Relaxed structures from a DFT study of CH3Br adsorbed on N/Ti-terminated TiN(100)

They can include metastable forms and reference structures, such as a clean host or a free molecule. Learned potentials proposed many of the starting structures, and made any amorphous part.

A slab (BrCH3N48Ti48), relaxed in rev-vdW-DF2 with the first 48 atoms held:
101
Lattice="10.7848 0 0 -4.148 9.9552 0 0 0 25" pbc="T T F"
N 0.01 0 6
Ti 2.084 0.415 6
N 4.158 0.83 6
Ti 6.232 1.244 6
N 8.306 1.659 6
Ti -0.405 2.074 6
N 1.669 2.489 6
Ti 3.743 2.904 6
N 5.817 3.318 6
Ti 7.891 3.733 6
N -0.82 4.148 6
Ti 1.254 4.563 6
N 3.328 4.978 6
Ti 5.402 5.392 6
N 7.476 5.807 6
Ti -1.234 6.222 6
N 0.84 6.637 6
Ti 2.914 7.052 6
N 4.988 7.466 6
Ti 7.062 7.881 6
N -1.649 8.296 6
Ti 0.425 8.711 6
N 2.499 9.126 6
Ti 4.573 9.54 6
Ti 0.01 0 8.115
N 2.084 0.415 8.115
Ti 4.158 0.83 8.115
N 6.232 1.244 8.115
Ti 8.306 1.659 8.115
N -0.405 2.074 8.115
Ti 1.669 2.489 8.115
N 3.743 2.904 8.115
Ti 5.817 3.318 8.115
N 7.891 3.733 8.115
Ti -0.82 4.148 8.115
N 1.254 4.563 8.115
Ti 3.328 4.978 8.115
N 5.402 5.392 8.115
Ti 7.476 5.807 8.115
N -1.234 6.222 8.115
Ti 0.84 6.637 8.115
N 2.914 7.052 8.115
Ti 4.988 7.466 8.115
N 7.062 7.881 8.115
Ti -1.649 8.296 8.115
N 0.425 8.711 8.115
Ti 2.499 9.126 8.115
N 4.573 9.54 8.115
N 0.01 0.002 10.243
Ti 2.086 0.42 10.221
N 4.157 0.83 10.242
Ti 6.229 1.242 10.222
N 8.306 1.659 10.239
Ti -0.404 2.089 10.23
N 1.668 2.49 10.243
Ti 3.739 2.9 10.22
N 5.819 3.319 10.243
Ti 7.905 3.739 10.23
N -0.82 4.148 10.241
Ti 1.241 4.557 10.229
N 3.327 4.977 10.243
Ti 5.407 5.396 10.221
N 7.477 5.806 10.243
Ti -1.235 6.207 10.229
N 0.84 6.637 10.244
Ti 2.917 7.054 10.22
N 4.988 7.466 10.242
Ti 7.06 7.876 10.22
N -1.649 8.294 10.243
Ti 0.426 8.715 10.22
N 2.499 9.126 10.242
Ti 4.572 9.537 10.222
Ti 4.157 0.829 12.237
Ti 8.303 1.655 12.227
Ti 1.672 2.489 12.238
Ti 5.813 3.319 12.232
Ti 3.329 4.978 12.235
Ti 7.476 5.81 12.238
Ti 0.843 6.641 12.235
Ti 4.987 7.466 12.237
Ti -1.649 8.297 12.235
Ti 2.498 9.125 12.236
Ti -4.136 9.952 12.232
Ti -0.818 4.15 12.284
N 2.084 0.414 12.389
N 6.232 1.245 12.392
N -0.405 2.064 12.385
N 3.744 2.905 12.388
N 7.882 3.729 12.385
N 1.264 4.566 12.38
N 5.401 5.392 12.389
N -1.236 6.232 12.38
N 2.914 7.052 12.389
N 7.062 7.882 12.388
N 0.425 8.711 12.389
N 4.573 9.54 12.392
H 9.428 1.73 15.103
H 7.92 2.741 15.106
Br -0.81 4.177 15.172
C 8.902 2.575 15.56
H 8.839 2.478 16.647

A slab (BrCH3N48Ti48), relaxed in rev-vdW-DF2 with the first 48 atoms held:
101
Lattice="10.7848 0 0 -4.148 9.9552 0 0 0 25" pbc="T T F"
N 0.01 0 6
Ti 2.084 0.415 6
N 4.158 0.83 6
Ti 6.232 1.244 6
N 8.306 1.659 6
Ti -0.405 2.074 6
N 1.669 2.489 6
Ti 3.743 2.904 6
N 5.817 3.318 6
Ti 7.891 3.733 6
N -0.82 4.148 6
Ti 1.254 4.563 6
N 3.328 4.978 6
Ti 5.402 5.392 6
N 7.476 5.807 6
Ti -1.234 6.222 6
N 0.84 6.637 6
Ti 2.914 7.052 6
N 4.988 7.466 6
Ti 7.062 7.881 6
N -1.649 8.296 6
Ti 0.425 8.711 6
N 2.499 9.126 6
Ti 4.573 9.54 6
Ti 0.01 0 8.115
N 2.084 0.415 8.115
Ti 4.158 0.83 8.115
N 6.232 1.244 8.115
Ti 8.306 1.659 8.115
N -0.405 2.074 8.115
Ti 1.669 2.489 8.115
N 3.743 2.904 8.115
Ti 5.817 3.318 8.115
N 7.891 3.733 8.115
Ti -0.82 4.148 8.115
N 1.254 4.563 8.115
Ti 3.328 4.978 8.115
N 5.402 5.392 8.115
Ti 7.476 5.807 8.115
N -1.234 6.222 8.115
Ti 0.84 6.637 8.115
N 2.914 7.052 8.115
Ti 4.988 7.466 8.115
N 7.062 7.881 8.115
Ti -1.649 8.296 8.115
N 0.425 8.711 8.115
Ti 2.499 9.126 8.115
N 4.573 9.54 8.115
N 0.01 0 10.242
Ti 2.082 0.413 10.221
N 4.158 0.83 10.244
Ti 6.232 1.259 10.23
N 8.305 1.66 10.238
Ti -0.408 2.071 10.221
N 1.671 2.49 10.244
Ti 3.756 2.909 10.229
N 5.817 3.318 10.241
Ti 7.878 3.728 10.23
N -0.822 4.147 10.242
Ti 1.258 4.566 10.219
N 3.329 4.977 10.243
Ti 5.403 5.379 10.229
N 7.476 5.807 10.244
Ti -1.233 6.224 10.221
N 0.84 6.637 10.242
Ti 2.912 7.047 10.219
N 4.988 7.464 10.244
Ti 7.062 7.884 10.221
N -1.649 8.296 10.242
Ti 0.423 8.708 10.221
N 2.499 9.128 10.242
Ti 4.574 9.544 10.221
Ti 0.011 -0.001 12.237
Ti 4.156 0.829 12.237
Ti 8.311 1.656 12.228
Ti 1.668 2.488 12.235
Ti -0.817 4.151 12.232
Ti 3.323 4.981 12.236
Ti 7.476 5.81 12.237
Ti 0.839 6.637 12.236
Ti 4.988 7.467 12.235
Ti -1.649 8.296 12.236
Ti 2.497 9.122 12.232
Ti 5.815 3.32 12.283
N 2.084 0.415 12.389
N 6.234 1.235 12.385
N -0.404 2.075 12.392
N 3.733 2.901 12.38
N 7.901 3.735 12.385
N 1.253 4.563 12.388
N 5.401 5.402 12.38
N -1.234 6.222 12.389
N 2.913 7.053 12.388
N 7.061 7.881 12.389
N 0.425 8.711 12.389
N 4.572 9.54 12.392
H 7.213 1.276 15.106
H 8.234 2.777 15.123
Br 5.79 3.34 15.176
C 7.382 2.253 15.569
H 7.47 2.183 16.656

A slab (BrCH3N48Ti48), relaxed in rev-vdW-DF2 with the first 48 atoms held:
101
Lattice="10.7848 0 0 -4.148 9.9552 0 0 0 25" pbc="T T F"
N 0.01 0 6
Ti 2.084 0.415 6
N 4.158 0.83 6
Ti 6.232 1.244 6
N 8.306 1.659 6
Ti -0.405 2.074 6
N 1.669 2.489 6
Ti 3.743 2.904 6
N 5.817 3.318 6
Ti 7.891 3.733 6
N -0.82 4.148 6
Ti 1.254 4.563 6
N 3.328 4.978 6
Ti 5.402 5.392 6
N 7.476 5.807 6
Ti -1.234 6.222 6
N 0.84 6.637 6
Ti 2.914 7.052 6
N 4.988 7.466 6
Ti 7.062 7.881 6
N -1.649 8.296 6
Ti 0.425 8.711 6
N 2.499 9.126 6
Ti 4.573 9.54 6
Ti 0.01 0 8.115
N 2.084 0.415 8.115
Ti 4.158 0.83 8.115
N 6.232 1.244 8.115
Ti 8.306 1.659 8.115
N -0.405 2.074 8.115
Ti 1.669 2.489 8.115
N 3.743 2.904 8.115
Ti 5.817 3.318 8.115
N 7.891 3.733 8.115
Ti -0.82 4.148 8.115
N 1.254 4.563 8.115
Ti 3.328 4.978 8.115
N 5.402 5.392 8.115
Ti 7.476 5.807 8.115
N -1.234 6.222 8.115
Ti 0.84 6.637 8.115
N 2.914 7.052 8.115
Ti 4.988 7.466 8.115
N 7.062 7.881 8.115
Ti -1.649 8.296 8.115
N 0.425 8.711 8.115
Ti 2.499 9.126 8.115
N 4.573 9.54 8.115
N 0.01 0 10.242
Ti 2.082 0.413 10.221
N 4.158 0.83 10.244
Ti 6.232 1.258 10.23
N 8.306 1.659 10.238
Ti -0.408 2.071 10.221
N 1.671 2.49 10.244
Ti 3.756 2.909 10.229
N 5.817 3.319 10.241
Ti 7.878 3.728 10.23
N -0.822 4.147 10.242
Ti 1.258 4.566 10.219
N 3.329 4.977 10.244
Ti 5.403 5.379 10.229
N 7.476 5.807 10.244
Ti -1.233 6.224 10.222
N 0.84 6.637 10.242
Ti 2.912 7.047 10.219
N 4.988 7.464 10.244
Ti 7.062 7.884 10.221
N -1.649 8.296 10.242
Ti 0.424 8.708 10.221
N 2.499 9.128 10.242
Ti 4.574 9.544 10.221
Ti 0.011 0 12.237
Ti 4.156 0.829 12.237
Ti 8.311 1.655 12.228
Ti 1.669 2.488 12.236
Ti -0.817 4.151 12.232
Ti 3.323 4.981 12.236
Ti 7.476 5.809 12.236
Ti 0.839 6.637 12.236
Ti 4.988 7.467 12.236
Ti -1.649 8.296 12.236
Ti 2.497 9.122 12.232
Ti 5.815 3.32 12.283
N 2.084 0.415 12.389
N 6.234 1.235 12.386
N -0.405 2.075 12.392
N 3.733 2.901 12.38
N 7.901 3.735 12.385
N 1.253 4.563 12.388
N 5.401 5.403 12.38
N -1.234 6.222 12.389
N 2.913 7.053 12.388
N 7.062 7.881 12.389
N 0.425 8.711 12.389
N 4.573 9.54 12.392
H 7.251 1.3 15.13
H 8.248 2.817 15.098
Br 5.795 3.34 15.177
C 7.412 2.289 15.569
H 7.516 2.242 16.656

A slab (BrCH3N48Ti48), relaxed in rev-vdW-DF2 with the first 48 atoms held:
101
Lattice="10.7848 0 0 -4.148 9.9552 0 0 0 25" pbc="T T F"
N 0.01 0 6
Ti 2.084 0.415 6
N 4.158 0.83 6
Ti 6.232 1.244 6
N 8.306 1.659 6
Ti -0.405 2.074 6
N 1.669 2.489 6
Ti 3.743 2.904 6
N 5.817 3.318 6
Ti 7.891 3.733 6
N -0.82 4.148 6
Ti 1.254 4.563 6
N 3.328 4.978 6
Ti 5.402 5.392 6
N 7.476 5.807 6
Ti -1.234 6.222 6
N 0.84 6.637 6
Ti 2.914 7.052 6
N 4.988 7.466 6
Ti 7.062 7.881 6
N -1.649 8.296 6
Ti 0.425 8.711 6
N 2.499 9.126 6
Ti 4.573 9.54 6
Ti 0.01 0 8.115
N 2.084 0.415 8.115
Ti 4.158 0.83 8.115
N 6.232 1.244 8.115
Ti 8.306 1.659 8.115
N -0.405 2.074 8.115
Ti 1.669 2.489 8.115
N 3.743 2.904 8.115
Ti 5.817 3.318 8.115
N 7.891 3.733 8.115
Ti -0.82 4.148 8.115
N 1.254 4.563 8.115
Ti 3.328 4.978 8.115
N 5.402 5.392 8.115
Ti 7.476 5.807 8.115
N -1.234 6.222 8.115
Ti 0.84 6.637 8.115
N 2.914 7.052 8.115
Ti 4.988 7.466 8.115
N 7.062 7.881 8.115
Ti -1.649 8.296 8.115
N 0.425 8.711 8.115
Ti 2.499 9.126 8.115
N 4.573 9.54 8.115
N 0.012 0.001 10.244
Ti 2.097 0.42 10.229
N 4.158 0.83 10.241
Ti 6.219 1.239 10.23
N 8.304 1.658 10.242
Ti -0.402 2.077 10.219
N 1.67 2.488 10.243
Ti 3.743 2.89 10.229
N 5.817 3.318 10.244
Ti 7.893 3.735 10.221
N -0.82 4.148 10.242
Ti 1.253 4.559 10.219
N 3.328 4.975 10.244
Ti 5.403 5.395 10.221
N 7.476 5.807 10.242
Ti -1.236 6.22 10.221
N 0.84 6.639 10.242
Ti 2.915 7.056 10.221
N 4.987 7.466 10.242
Ti 7.059 7.879 10.221
N -1.649 8.296 10.244
Ti 0.425 8.725 10.23
N 2.498 9.126 10.238
Ti 4.57 9.538 10.221
Ti 0.009 -0.001 12.235
Ti 8.309 1.662 12.232
Ti 1.664 2.492 12.236
Ti 5.817 3.321 12.237
Ti -0.82 4.148 12.236
Ti 3.329 4.978 12.235
Ti 7.477 5.807 12.236
Ti 0.838 6.633 12.232
Ti 4.989 7.466 12.237
Ti -1.652 8.295 12.237
Ti 2.504 9.122 12.228
Ti 4.156 0.831 12.283
N 2.074 0.412 12.38
N 6.241 1.246 12.385
N -0.406 2.074 12.388
N 3.742 2.914 12.38
N 7.891 3.733 12.389
N 1.254 4.564 12.388
N 5.402 5.392 12.389
N -1.234 6.222 12.389
N 2.913 7.051 12.392
N 7.062 7.881 12.389
N 0.427 8.701 12.385
N 4.573 9.541 12.392
H 6.58 0.294 15.113
H 1.419 8.743 15.1
Br 4.134 0.844 15.176
C 1.585 9.721 15.562
H 1.676 9.65 16.649
